Relaxed structures from a DFT study of interstitial F at the Σ5 (210)[001] symmetric tilt grain boundary in CsCl-type NiAl

They can include metastable forms and reference structures, such as a clean host or a free molecule. Learned potentials proposed many of the starting structures, and made any amorphous part.

A periodic cell (Al88FNi88), relaxed in r2SCAN with the first 24 atoms held:
177
Lattice="5.7275 6.4036 0 -5.7275 6.4036 0 0 0 28.8485" pbc="T T T"
Al -2.148 4.396 0.746
Al 0.716 4.396 0.746
Al 3.58 4.396 0.746
Al 0.716 10.8 0.746
Ni -3.58 6.177 1.605
Ni -0.716 6.177 1.605
Ni 2.148 6.177 1.605
Ni 5.012 6.177 1.605
Al 0.716 1.721 1.888
Al -2.148 8.125 1.888
Al 0.716 8.125 1.888
Al 3.58 8.125 1.888
Ni -2.148 4.043 27.233
Ni 0.716 4.044 27.233
Ni 3.58 4.043 27.233
Ni 0.716 10.447 27.233
Al -0.716 2.226 28.099
Al -3.58 8.63 28.099
Al -0.716 8.63 28.099
Al 2.148 8.63 28.099
Ni -5.012 6.721 28.502
Ni -2.148 6.721 28.502
Ni 0.716 6.721 28.502
Ni 3.58 6.721 28.502
Ni -0.722 3.614 2.633
Ni 2.143 3.615 2.632
Ni -0.722 10.018 2.63
Ni 2.14 10.018 2.631
Al -2.155 5.537 3.381
Al 0.708 5.537 3.382
Al 3.571 5.539 3.381
Al 0.707 11.943 3.381
Ni -0.729 1.116 3.914
Ni -3.589 7.518 3.914
Ni -0.728 7.518 3.914
Ni 2.132 7.52 3.915
Al -2.165 2.991 4.565
Al 0.702 2.99 4.566
Al -2.161 9.394 4.566
Al 0.698 9.396 4.566
Ni -3.6 4.889 5.249
Ni -0.732 4.883 5.252
Ni 2.133 4.885 5.251
Ni -0.736 11.296 5.252
Al -5.034 6.833 5.851
Al -2.168 6.826 5.856
Al 0.695 6.826 5.856
Al 3.556 6.832 5.853
Ni -0.742 2.335 6.467
Ni -3.598 8.732 6.467
Ni -0.739 8.729 6.469
Ni 2.119 8.735 6.466
Al 0.681 10.666 7.148
Al -2.179 4.263 7.151
Al 0.693 4.26 7.153
Al 3.557 4.259 7.153
Ni -3.617 6.201 7.779
Ni -0.743 6.193 7.786
Ni 2.122 6.194 7.784
Ni 4.979 6.21 7.782
Al 0.682 1.723 8.4
Al -2.178 8.111 8.412
Al 0.684 8.109 8.411
Al 3.539 8.125 8.4
Ni 2.125 3.643 9.068
Ni -0.754 3.657 9.062
Ni -0.749 10.035 9.068
Ni 2.088 10.055 9.052
Al -2.2 5.559 9.697
Al 0.685 5.551 9.709
Al 3.558 5.55 9.697
Al 0.662 11.961 9.699
Ni -0.766 1.074 10.312
Ni -3.642 7.476 10.333
Ni 2.118 7.458 10.345
Ni -0.749 7.456 10.353
Al -2.218 3.007 10.911
Al 0.671 3.001 10.939
Al -2.188 9.382 10.955
Al 0.675 9.381 10.953
Ni -3.676 4.905 11.621
Ni -0.787 4.899 11.638
Ni 2.161 4.897 11.618
Ni -0.753 11.269 11.662
Al -2.23 6.841 12.241
Al -5.078 6.844 12.277
Al 0.693 6.824 12.283
Al 3.556 6.808 12.273
Ni -0.821 2.335 12.708
Ni 2.078 2.356 12.808
Ni -0.759 8.74 12.801
Ni 2.123 8.731 12.796
Al -2.258 4.223 13.52
Al 0.704 4.279 13.465
Al 0.682 10.545 13.644
Al 3.531 4.143 13.671
Ni -0.818 6.181 14.007
Ni 4.997 6.024 14.073
Ni -3.632 6.087 14.058
Ni 2.158 6.084 14.079
Al -0.749 1.835 15.111
F -0.073 3.635 15.085
Al -3.451 8.343 15.172
Al -0.647 8.391 15.184
Al 2.186 8.409 15.182
Ni -4.962 6.64 16.047
Ni -2.085 6.559 16.037
Ni 0.745 6.582 16.026
Ni 3.584 6.596 16.067
Al -3.543 4.645 16.31
Al -0.669 11.075 16.323
Al 2.233 4.665 16.392
Al -0.705 4.696 16.532
Ni -2.159 2.732 17.118
Ni -2.099 9.153 17.082
Ni 0.728 9.159 17.083
Ni 0.883 2.682 17.24
Al -0.676 0.849 17.832
Al -0.678 7.224 17.837
Al 2.158 7.227 17.843
Al -3.513 7.197 17.851
Ni -2.147 5.243 18.41
Ni 0.783 5.23 18.382
Ni 3.639 5.276 18.386
Ni 0.745 11.655 18.361
Al -0.68 3.361 19.033
Al -0.682 9.78 19.034
Al 2.158 9.772 19.038
Al 2.225 3.377 19.074
Ni 0.763 1.47 19.735
Ni -2.1 7.869 19.725
Ni 0.732 7.872 19.719
Ni 3.6 7.88 19.711
Al -3.556 5.936 20.334
Al -0.684 5.927 20.325
Al 2.181 5.94 20.331
Al 5.047 5.948 20.322
Ni -2.127 4.028 20.934
Ni 0.747 4.029 20.944
Ni 0.737 10.438 20.946
Ni -2.1 10.448 20.954
Al -0.694 2.106 21.617
Al -3.543 8.511 21.627
Al -0.688 8.506 21.628
Al 2.167 8.507 21.619
Ni -4.988 6.582 22.251
Ni -2.122 6.571 22.259
Ni 0.737 6.568 22.259
Ni 3.603 6.576 22.255
Al -3.56 4.656 22.877
Al -0.698 4.653 22.876
Al 2.17 4.657 22.879
Al -0.692 11.064 22.883
Ni -2.133 2.72 23.529
Ni 0.733 2.724 23.528
Ni -2.127 9.128 23.539
Ni 0.735 9.125 23.538
Al -0.7 0.823 24.177
Al -3.563 7.227 24.177
Al -0.7 7.224 24.179
Al 2.163 7.223 24.177
Ni -2.136 5.314 24.807
Ni 0.728 5.313 24.807
Ni 3.593 5.315 24.81
Ni 0.73 11.721 24.806
Al -0.707 3.385 25.403
Al 2.156 3.386 25.405
Al -0.705 9.791 25.407
Al 2.159 9.79 25.405
Ni 0.723 1.5 26.112
Ni -2.139 7.906 26.113
Ni 0.725 7.905 26.113
Ni 3.588 7.904 26.113
Al -3.575 5.964 26.735
Al -0.711 5.963 26.735
Al 2.152 5.963 26.735
Al 5.017 5.964 26.736

A periodic cell (Al88FNi88), relaxed in r2SCAN with the first 24 atoms held:
177
Lattice="5.7275 6.4036 0 -5.7275 6.4036 0 0 0 28.8485" pbc="T T T"
Al -2.148 4.396 0.746
Al 0.716 4.396 0.746
Al 3.58 4.396 0.746
Al 0.716 10.8 0.746
Ni -3.58 6.177 1.605
Ni -0.716 6.177 1.605
Ni 2.148 6.177 1.605
Ni 5.012 6.177 1.605
Al 0.716 1.721 1.888
Al -2.148 8.125 1.888
Al 0.716 8.125 1.888
Al 3.58 8.125 1.888
Ni -2.148 4.043 27.233
Ni 0.716 4.044 27.233
Ni 3.58 4.043 27.233
Ni 0.716 10.447 27.233
Al -0.716 2.226 28.099
Al -3.58 8.63 28.099
Al -0.716 8.63 28.099
Al 2.148 8.63 28.099
Ni -5.012 6.721 28.502
Ni -2.148 6.721 28.502
Ni 0.716 6.721 28.502
Ni 3.58 6.721 28.502
Ni -0.716 3.613 2.631
Ni 2.149 3.613 2.631
Ni -0.715 10.016 2.631
Ni 2.147 10.017 2.63
Al -2.148 5.535 3.38
Al 0.716 5.534 3.38
Al 3.581 5.535 3.38
Al 0.716 11.939 3.38
Ni -0.717 1.112 3.913
Ni -3.579 7.516 3.913
Ni -0.716 7.514 3.914
Ni 2.147 7.514 3.914
Al -2.15 2.986 4.564
Al 0.716 2.986 4.564
Al -2.146 9.389 4.565
Al 0.716 9.388 4.564
Ni -0.718 4.879 5.248
Ni 2.15 4.879 5.248
Ni -3.582 4.881 5.25
Ni -0.714 11.285 5.25
Al -5.012 6.824 5.85
Al -2.15 6.821 5.852
Al 0.716 6.819 5.852
Al 3.581 6.821 5.852
Ni -0.718 2.325 6.466
Ni -3.579 8.728 6.466
Ni -0.715 8.721 6.466
Ni 2.146 8.721 6.466
Al -2.155 4.251 7.148
Al 0.715 4.253 7.146
Al 3.585 4.25 7.148
Al 0.715 10.651 7.15
Ni -3.586 6.189 7.779
Ni -0.722 6.186 7.777
Ni 2.151 6.185 7.777
Ni 5.016 6.189 7.778
Al 0.714 1.707 8.398
Al -2.15 8.104 8.404
Al 0.715 8.099 8.408
Al 3.579 8.104 8.404
Ni -0.724 3.639 9.051
Ni 2.152 3.639 9.051
Ni -0.712 10.027 9.064
Ni 2.14 10.027 9.064
Al -2.163 5.54 9.694
Al 0.714 5.544 9.691
Al 3.591 5.54 9.694
Al 0.714 11.938 9.703
Ni -0.703 1.05 10.327
Ni -0.726 7.447 10.341
Ni 2.155 7.447 10.34
Ni -3.597 7.454 10.326
Al -2.147 2.972 10.933
Al 0.714 2.988 10.922
Al -2.152 9.376 10.933
Al 0.714 9.366 10.947
Ni -3.594 4.859 11.643
Ni -0.732 4.886 11.606
Ni 2.16 4.887 11.607
Ni -0.705 11.263 11.643
Al -5.014 6.795 12.289
Al -2.175 6.808 12.252
Al 0.713 6.804 12.269
Al 3.602 6.809 12.253
Ni -0.699 2.326 12.76
Ni -3.6 8.728 12.76
Ni -0.73 8.713 12.785
Ni 2.156 8.713 12.784
Al 0.714 4.2 13.529
Al -2.146 4.142 13.56
Al 3.573 4.143 13.561
Al 0.714 10.55 13.631
Ni -0.755 6.085 14.038
Ni 2.182 6.086 14.039
Ni -3.564 6.04 14.069
Ni 4.993 6.04 14.069
Al -0.708 1.969 15.129
Al -3.596 8.372 15.128
Al -0.758 8.481 15.161
Al 2.18 8.478 15.16
Ni 0.71 6.816 15.897
Ni -5.015 6.6 16.02
Ni -2.158 6.671 16.032
Ni 3.582 6.671 16.032
Al -1.023 4.659 16.068
Al 2.446 4.659 16.067
Al -3.638 4.678 16.345
Al -0.666 11.081 16.345
F 0.712 4.576 16.561
Ni -2.114 2.778 17.071
Ni -2.192 9.181 17.072
Ni 0.711 9.185 17.094
Ni 0.712 2.488 17.161
Al -0.717 7.264 17.814
Al 2.14 7.264 17.813
Al -3.557 7.184 17.854
Al 4.982 7.184 17.853
Ni -2.082 5.243 18.323
Ni 3.506 5.244 18.323
Ni 0.713 11.647 18.376
Ni 0.712 5.408 18.64
Al -0.703 3.377 19.041
Al 2.127 3.377 19.042
Al -0.74 9.794 19.018
Al 2.165 9.794 19.019
Ni 0.712 1.463 19.708
Ni -2.152 7.897 19.72
Ni 0.713 7.903 19.706
Ni 3.577 7.897 19.72
Al -3.574 5.933 20.313
Al 5 5.933 20.312
Al -0.75 5.971 20.369
Al 2.176 5.971 20.369
Ni -2.147 4.034 20.944
Ni 3.574 4.034 20.943
Ni 0.714 10.43 20.92
Ni 0.713 4.05 20.974
Al -0.714 2.109 21.617
Al -3.586 8.513 21.617
Al -0.718 8.515 21.622
Al 2.145 8.515 21.621
Ni -5.014 6.577 22.241
Ni -2.166 6.581 22.271
Ni 0.714 6.581 22.281
Ni 3.595 6.58 22.27
Al -3.587 4.655 22.872
Al -0.725 4.664 22.887
Al 2.154 4.664 22.887
Al -0.711 11.058 22.872
Ni -2.148 2.723 23.533
Ni 0.715 2.739 23.528
Ni -2.151 9.127 23.532
Ni 0.715 9.123 23.536
Al -0.709 0.827 24.178
Al -3.589 7.23 24.178
Al -0.723 7.229 24.184
Al 2.153 7.228 24.184
Ni -2.158 5.317 24.809
Ni 0.715 5.319 24.811
Ni 3.588 5.316 24.809
Ni 0.715 11.717 24.805
Al -0.717 3.39 25.405
Al 2.148 3.39 25.405
Al -0.717 9.79 25.404
Al 2.148 9.79 25.405
Ni 0.716 1.506 26.111
Ni -2.151 7.907 26.114
Ni 0.716 7.905 26.116
Ni 3.583 7.907 26.115
Al -3.582 5.965 26.736
Al -0.718 5.964 26.736
Al 2.15 5.964 26.736
Al 5.014 5.965 26.736

A periodic cell (Al88FNi88), relaxed in r2SCAN with the first 24 atoms held:
177
Lattice="5.7275 6.4036 0 -5.7275 6.4036 0 0 0 28.8485" pbc="T T T"
Al -2.148 4.396 0.746
Al 0.716 4.396 0.746
Al 3.58 4.396 0.746
Al 0.716 10.8 0.746
Ni -3.58 6.177 1.605
Ni -0.716 6.177 1.605
Ni 2.148 6.177 1.605
Ni 5.012 6.177 1.605
Al 0.716 1.721 1.888
Al -2.148 8.125 1.888
Al 0.716 8.125 1.888
Al 3.58 8.125 1.888
Ni -2.148 4.043 27.233
Ni 0.716 4.044 27.233
Ni 3.58 4.043 27.233
Ni 0.716 10.447 27.233
Al -0.716 2.226 28.099
Al -3.58 8.63 28.099
Al -0.716 8.63 28.099
Al 2.148 8.63 28.099
Ni -5.012 6.721 28.502
Ni -2.148 6.721 28.502
Ni 0.716 6.721 28.502
Ni 3.58 6.721 28.502
Ni -0.71 3.614 2.632
Ni 2.155 3.614 2.633
Ni -0.707 10.018 2.631
Ni 2.155 10.018 2.63
Al -2.138 5.539 3.381
Al 0.724 5.537 3.382
Al 3.588 5.537 3.381
Al 0.726 11.943 3.381
Ni -0.707 1.114 3.914
Ni -3.566 7.519 3.914
Ni -0.7 7.52 3.915
Ni 2.159 7.518 3.915
Al -2.135 2.99 4.566
Al 0.73 2.989 4.566
Al -2.131 9.395 4.565
Al 0.734 9.395 4.565
Ni -0.696 11.292 5.248
Ni -3.56 4.891 5.253
Ni -0.701 4.884 5.251
Ni 2.164 4.883 5.252
Al -4.99 6.832 5.851
Al -2.125 6.831 5.853
Al 0.736 6.825 5.856
Al 3.599 6.825 5.856
Ni -0.698 2.327 6.467
Ni -3.555 8.738 6.467
Ni -0.687 8.735 6.466
Ni 2.17 8.728 6.468
Al 0.749 10.666 7.148
Al -2.126 4.257 7.153
Al 0.737 4.259 7.154
Al 3.609 4.263 7.151
Ni -3.549 6.209 7.782
Ni -0.692 6.193 7.784
Ni 2.173 6.192 7.786
Ni 5.046 6.201 7.779
Al 0.747 1.722 8.4
Al -2.109 8.124 8.399
Al 0.746 8.108 8.411
Al 3.607 8.111 8.412
Ni -0.697 3.642 9.069
Ni 2.183 3.656 9.062
Ni 2.177 10.034 9.068
Ni -0.66 10.054 9.051
Al -2.13 5.549 9.697
Al 0.744 5.549 9.709
Al -4.96 5.557 9.698
Al 3.628 5.558 9.697
Ni -0.657 1.072 10.333
Ni -3.534 7.476 10.311
Ni -0.69 7.457 10.345
Ni 2.176 7.455 10.353
Al 0.757 2.999 10.94
Al -2.081 9.41 10.91
Al -2.112 2.977 10.956
Al 0.753 9.38 10.953
Ni -0.735 4.895 11.617
Ni 2.214 4.897 11.639
Ni -0.623 11.309 11.62
Ni -3.547 4.863 11.662
Al 3.657 6.84 12.241
Al -4.949 6.844 12.277
Al -2.128 6.805 12.272
Al 0.733 6.822 12.283
Ni -3.475 8.736 12.709
Ni -0.651 2.354 12.81
Ni -0.697 8.73 12.796
Ni 2.184 8.738 12.802
Al 3.688 4.225 13.518
Al 0.721 4.28 13.464
Al 0.746 10.545 13.645
Al -2.104 4.141 13.671
Ni 2.246 6.181 14.005
Ni -3.567 6.025 14.073
Ni -0.733 6.083 14.08
Ni 5.062 6.087 14.057
F 1.505 3.635 15.076
Al -3.557 8.236 15.116
Al -0.851 1.938 15.176
Al -0.764 8.408 15.182
Al 2.07 8.39 15.185
Ni -5.068 6.636 16.048
Ni 0.678 6.58 16.025
Ni 3.508 6.557 16.037
Ni -2.159 6.594 16.068
Al -3.633 4.668 16.325
Al -0.761 11.047 16.312
Al -0.808 4.661 16.391
Al 2.127 4.692 16.532
Ni -2.206 2.747 17.084
Ni -2.148 9.133 17.119
Ni 0.693 9.157 17.083
Ni 0.543 2.68 17.24
Al -3.627 7.249 17.834
Al -0.734 7.225 17.844
Al 2.102 7.222 17.837
Al 4.938 7.195 17.851
Ni 0.642 5.229 18.382
Ni 3.572 5.241 18.41
Ni -2.212 5.273 18.387
Ni 0.681 11.653 18.362
Al 2.105 3.36 19.034
Al -0.733 9.77 19.038
Al 2.107 9.779 19.034
Al -0.799 3.374 19.074
Ni 0.663 1.468 19.735
Ni -2.174 7.879 19.712
Ni 0.693 7.87 19.72
Ni 3.525 7.868 19.724
Al -3.62 5.946 20.322
Al -0.755 5.938 20.332
Al 2.11 5.926 20.325
Al 4.983 5.934 20.334
Ni 0.681 4.027 20.945
Ni 3.554 4.027 20.934
Ni 0.691 10.436 20.946
Ni -2.2 4.042 20.955
Al -0.756 2.106 21.627
Al -3.605 8.508 21.617
Al -0.739 8.505 21.62
Al 2.116 8.505 21.628
Ni -5.04 6.58 22.251
Ni -2.175 6.574 22.256
Ni 0.692 6.568 22.26
Ni 3.551 6.569 22.259
Al -3.608 4.659 22.883
Al -0.741 4.655 22.879
Al 2.127 4.652 22.876
Al -0.739 11.058 22.877
Ni -2.171 2.723 23.539
Ni 0.696 2.723 23.529
Ni -2.164 9.123 23.53
Ni 0.695 9.124 23.538
Al -0.734 0.822 24.177
Al -3.597 7.226 24.177
Al -0.733 7.223 24.177
Al 2.13 7.223 24.179
Ni -2.163 5.314 24.81
Ni 0.703 5.312 24.807
Ni 3.567 5.313 24.807
Ni 0.701 11.72 24.806
Al -0.725 3.386 25.404
Al 2.139 3.385 25.403
Al -0.727 9.789 25.405
Al 2.136 9.79 25.407
Ni 0.708 1.5 26.112
Ni -2.157 7.903 26.113
Ni 0.706 7.904 26.114
Ni 3.571 7.905 26.112
Al -3.586 5.963 26.735
Al -0.721 5.963 26.735
Al 2.143 5.963 26.735
Al 5.006 5.963 26.735

A periodic cell (Al88FNi88), relaxed in r2SCAN with the first 24 atoms held:
177
Lattice="5.7275 6.4036 0 -5.7275 6.4036 0 0 0 28.8485" pbc="T T T"
Al -2.148 4.396 0.746
Al 0.716 4.396 0.746
Al 3.58 4.396 0.746
Al 0.716 10.8 0.746
Ni -3.58 6.177 1.605
Ni -0.716 6.177 1.605
Ni 2.148 6.177 1.605
Ni 5.012 6.177 1.605
Al 0.716 1.721 1.888
Al -2.148 8.125 1.888
Al 0.716 8.125 1.888
Al 3.58 8.125 1.888
Ni -2.148 4.043 27.233
Ni 0.716 4.044 27.233
Ni 3.58 4.043 27.233
Ni 0.716 10.447 27.233
Al -0.716 2.226 28.099
Al -3.58 8.63 28.099
Al -0.716 8.63 28.099
Al 2.148 8.63 28.099
Ni -5.012 6.721 28.502
Ni -2.148 6.721 28.502
Ni 0.716 6.721 28.502
Ni 3.58 6.721 28.502
Ni -0.715 3.612 2.633
Ni 2.148 3.612 2.633
Ni -0.716 10.017 2.63
Ni 2.148 10.017 2.63
Al -2.145 5.535 3.381
Al 0.716 5.534 3.382
Al 3.577 5.535 3.381
Al 0.716 11.94 3.381
Ni -0.719 1.11 3.916
Ni -3.577 7.513 3.916
Ni -0.714 7.517 3.916
Ni 2.146 7.517 3.916
Al -2.149 2.986 4.566
Al 0.716 2.982 4.568
Al -2.148 9.39 4.566
Al 0.716 9.394 4.563
Ni -3.576 4.888 5.249
Ni -0.72 11.291 5.249
Ni -0.714 4.877 5.254
Ni 2.145 4.877 5.254
Al -5.012 6.826 5.854
Al -2.143 6.822 5.857
Al 0.715 6.818 5.857
Al 3.574 6.821 5.857
Ni -0.721 2.32 6.472
Ni -3.576 8.724 6.472
Ni -0.712 8.727 6.463
Ni 2.143 8.726 6.463
Al 0.715 10.665 7.136
Al 0.715 4.246 7.158
Al -2.149 4.252 7.152
Al 3.579 4.253 7.152
Ni -3.581 6.199 7.787
Ni -0.713 6.179 7.789
Ni 2.142 6.179 7.79
Ni 5.01 6.198 7.787
Al 0.714 1.709 8.41
Al -2.133 8.107 8.405
Al 0.715 8.097 8.41
Al 3.562 8.106 8.405
Ni -0.69 10.048 9.038
Ni 2.118 10.048 9.039
Ni -0.727 3.628 9.071
Ni 2.154 3.628 9.072
Al -2.165 5.539 9.7
Al 0.713 5.52 9.721
Al 3.593 5.539 9.7
Al 0.714 11.962 9.715
Ni -0.738 1.061 10.322
Ni -3.562 7.465 10.322
Ni -0.704 7.43 10.355
Ni 2.131 7.429 10.355
Al -2.212 2.985 10.906
Al -2.088 9.39 10.905
Al 0.714 9.377 10.943
Al 0.712 2.97 10.958
Ni -0.787 4.856 11.634
Ni 2.212 4.855 11.635
Ni -3.619 4.881 11.665
Ni -0.68 11.286 11.664
Al -2.152 6.788 12.276
Al 0.713 6.792 12.293
Al 3.578 6.788 12.276
Al -5.014 6.878 12.282
Ni -0.854 2.335 12.701
Ni -3.446 8.74 12.699
Ni -0.699 8.718 12.798
Ni 2.125 8.717 12.798
Al 0.711 4.278 13.432
Al -2.184 4.157 13.667
Al 3.612 4.159 13.665
Al 0.714 10.542 13.666
Ni -3.613 6.07 14.066
Ni -0.751 6.062 14.084
Ni 2.176 6.061 14.083
Ni 5.042 6.071 14.065
F 0.718 3.06 14.834
Al -0.844 1.901 15.113
Al -3.456 8.302 15.112
Al -0.692 8.37 15.179
Al 2.117 8.369 15.179
Ni -5.014 6.611 16.047
Ni 0.712 6.557 16.034
Ni -2.157 6.581 16.062
Ni 3.582 6.582 16.06
Al -3.595 4.649 16.326
Al -0.707 11.053 16.326
Al -0.763 4.691 16.435
Al 2.187 4.692 16.436
Ni -2.122 2.762 17.04
Ni -2.182 9.166 17.04
Ni 0.712 9.146 17.07
Ni 0.711 2.769 17.295
Al -0.709 0.845 17.839
Al -3.594 7.25 17.839
Al -0.722 7.238 17.83
Al 2.148 7.238 17.829
Ni -2.19 5.281 18.395
Ni 0.713 5.26 18.394
Ni 3.616 5.28 18.394
Ni 0.713 11.655 18.369
Al -0.717 9.777 19.013
Al 2.143 9.777 19.013
Al -0.752 3.396 19.063
Al 2.178 3.396 19.062
Ni 0.713 1.497 19.745
Ni -2.148 7.882 19.716
Ni 0.713 7.878 19.7
Ni 3.574 7.883 19.716
Al -0.724 5.948 20.326
Al 2.151 5.948 20.326
Al -3.593 5.955 20.325
Al 5.021 5.956 20.325
Ni -2.175 4.049 20.94
Ni 0.714 4.046 20.943
Ni 3.603 4.049 20.939
Ni 0.714 10.443 20.928
Al -0.728 2.121 21.624
Al -3.571 8.524 21.624
Al -0.712 8.513 21.614
Al 2.14 8.513 21.614
Ni -5.013 6.596 22.253
Ni -2.151 6.58 22.259
Ni 0.714 6.574 22.255
Ni 3.579 6.58 22.259
Al -3.588 4.665 22.876
Al -0.722 4.662 22.875
Al 2.152 4.662 22.876
Al -0.71 11.068 22.876
Ni -2.157 2.729 23.53
Ni 0.715 2.733 23.527
Ni -2.14 9.132 23.531
Ni 0.715 9.129 23.532
Al -0.718 0.831 24.177
Al -3.579 7.235 24.177
Al -0.716 7.228 24.176
Al 2.146 7.228 24.176
Ni -2.152 5.319 24.806
Ni 0.715 5.315 24.805
Ni 3.582 5.319 24.807
Ni 0.716 11.727 24.804
Al -0.718 3.389 25.402
Al 2.149 3.389 25.402
Al -0.714 9.794 25.404
Al 2.146 9.794 25.404
Ni 0.716 1.504 26.112
Ni -2.147 7.907 26.113
Ni 0.716 7.906 26.114
Ni 3.578 7.907 26.112
Al -3.58 5.966 26.735
Al -0.716 5.964 26.734
Al 2.148 5.964 26.734
Al 5.012 5.965 26.735

A slab (Al88FNi88), relaxed in r2SCAN with the first 24 atoms held:
177
Lattice="5.7275 6.4036 0 -5.7275 6.4036 0 0 0 40.62" pbc="T T F"
Ni -2.148 4.039 18.481
Ni 0.717 4.04 18.481
Ni 3.581 4.039 18.481
Ni 0.717 10.443 18.481
Al -0.716 2.218 19.343
Al -3.579 8.622 19.343
Al -0.715 8.622 19.343
Al 2.149 8.622 19.343
Ni -5.011 6.712 19.749
Ni -2.147 6.712 19.749
Ni 0.717 6.712 19.749
Ni 3.58 6.712 19.749
Al -2.148 4.391 20.841
Al 0.717 4.391 20.841
Al 3.581 4.391 20.841
Al 0.717 10.795 20.841
Ni -3.579 6.17 21.699
Ni -0.716 6.17 21.699
Ni 2.149 6.17 21.699
Ni 5.013 6.17 21.699
Al 0.717 1.718 21.979
Al -2.147 8.121 21.979
Al 0.717 8.121 21.979
Al 3.58 8.121 21.979
F 2.143 2.665 4.831
Al -3.584 8.358 6.345
Al -0.772 1.945 6.538
Al -0.67 8.349 6.538
Al 2.143 8.359 6.51
Ni -5.022 6.635 7.231
Ni -2.146 6.634 7.23
Ni 0.729 6.593 7.229
Ni 3.557 6.593 7.229
Al -3.585 4.723 7.599
Al -0.72 4.697 7.616
Al 2.143 4.688 7.641
Al -0.721 11.101 7.616
Ni -2.173 2.826 8.312
Ni 0.727 2.784 8.255
Ni -2.169 9.187 8.255
Ni 0.732 9.229 8.312
Al -3.584 7.252 9.031
Al -0.738 0.846 9.056
Al -0.702 7.25 9.056
Al 2.144 7.254 9.061
Ni -2.145 5.3 9.623
Ni 0.714 5.289 9.633
Ni 3.575 5.289 9.634
Ni 0.707 11.704 9.624
Al -0.714 3.389 10.244
Al 2.145 3.387 10.242
Al -0.724 9.793 10.244
Al 2.145 9.802 10.264
Ni 0.713 1.484 10.924
Ni -2.15 7.887 10.924
Ni 0.716 7.892 10.962
Ni 3.574 7.892 10.962
Al -3.582 5.954 11.555
Al -0.716 5.954 11.558
Al 2.146 5.952 11.558
Al 5.008 5.954 11.558
Ni -2.144 4.038 12.171
Ni 0.717 4.03 12.172
Ni 3.576 4.03 12.172
Ni 0.709 10.442 12.171
Al -0.713 2.108 12.847
Al -3.581 8.506 12.839
Al -0.722 8.511 12.847
Al 2.146 8.517 12.857
Ni -5.012 6.572 13.496
Ni -2.149 6.572 13.496
Ni 0.715 6.579 13.497
Ni 3.579 6.579 13.497
Al -3.581 4.658 14.11
Al -0.716 4.658 14.109
Al 2.147 4.659 14.108
Al -0.717 11.062 14.109
Ni -2.146 2.73 14.765
Ni 0.718 2.728 14.758
Ni -2.15 9.131 14.758
Ni 0.713 9.133 14.765
Al -0.714 0.828 15.416
Al -3.58 7.229 15.414
Al -0.717 7.231 15.416
Al 2.148 7.233 15.417
Ni -2.147 5.315 16.042
Ni 0.716 5.319 16.037
Ni 3.58 5.32 16.037
Ni 0.715 11.719 16.042
Al -0.714 3.387 16.644
Al 2.148 3.388 16.643
Al -0.717 9.791 16.643
Al 2.148 9.79 16.644
Ni 0.718 1.502 17.353
Ni -2.149 7.905 17.353
Ni 0.715 7.905 17.356
Ni 3.581 7.905 17.355
Al -3.579 5.962 17.974
Al -0.715 5.962 17.975
Al 2.148 5.962 17.973
Al 5.012 5.962 17.975
Ni -0.715 3.609 22.73
Ni 2.149 3.609 22.73
Ni -0.715 10.013 22.73
Ni 2.149 10.013 22.73
Al -2.147 5.534 23.484
Al 0.717 5.534 23.484
Al 3.581 5.534 23.484
Al 0.717 11.938 23.484
Ni -0.716 1.114 24.012
Ni -3.579 7.518 24.012
Ni -0.716 7.518 24.012
Ni 2.148 7.518 24.012
Al -2.147 2.989 24.673
Al 0.716 2.99 24.673
Al -2.147 9.393 24.673
Al 0.716 9.393 24.673
Ni -3.58 4.887 25.365
Ni -0.716 4.888 25.365
Ni 2.148 4.888 25.365
Ni -0.716 11.291 25.365
Al -5.012 6.831 25.958
Al -2.148 6.831 25.958
Al 0.715 6.831 25.958
Al 3.579 6.831 25.958
Ni -0.716 2.333 26.587
Ni -3.58 8.737 26.587
Ni -0.716 8.737 26.587
Ni 2.147 8.737 26.587
Al -2.149 4.256 27.27
Al 0.715 4.256 27.27
Al 3.579 4.256 27.27
Al 0.715 10.659 27.27
Ni -3.581 6.194 27.889
Ni -0.717 6.194 27.889
Ni 2.147 6.194 27.889
Ni 5.01 6.194 27.889
Al 0.715 1.709 28.523
Al -2.149 8.112 28.523
Al 0.715 8.113 28.522
Al 3.578 8.113 28.522
Ni -0.718 3.619 29.193
Ni 2.146 3.619 29.193
Ni -0.718 10.022 29.193
Ni 2.146 10.022 29.193
Al -2.15 5.547 29.807
Al 0.714 5.547 29.807
Al 3.578 5.547 29.807
Al 0.714 11.95 29.807
Ni -0.718 1.061 30.436
Ni -3.582 7.464 30.436
Ni -0.718 7.464 30.436
Ni 2.146 7.464 30.436
Al -2.15 2.987 31.123
Al 0.713 2.987 31.123
Al -2.15 9.391 31.123
Al 0.713 9.391 31.123
Ni -3.583 4.914 31.705
Ni -0.719 4.914 31.705
Ni 2.145 4.914 31.705
Ni -0.719 11.317 31.705
Al -5.014 6.876 32.379
Al -2.15 6.876 32.379
Al 0.713 6.876 32.379
Al 3.577 6.876 32.379
Ni -0.719 2.388 32.997
Ni -3.582 8.792 32.997
Ni -0.719 8.792 32.997
Ni 2.145 8.792 32.997
Al -2.15 4.275 33.718
Al 0.713 4.276 33.718
Al 3.577 4.275 33.718
Al 0.713 10.679 33.718
Ni -3.582 6.188 34.122
Ni -0.719 6.188 34.122
Ni 2.145 6.188 34.122
Ni 5.009 6.188 34.122
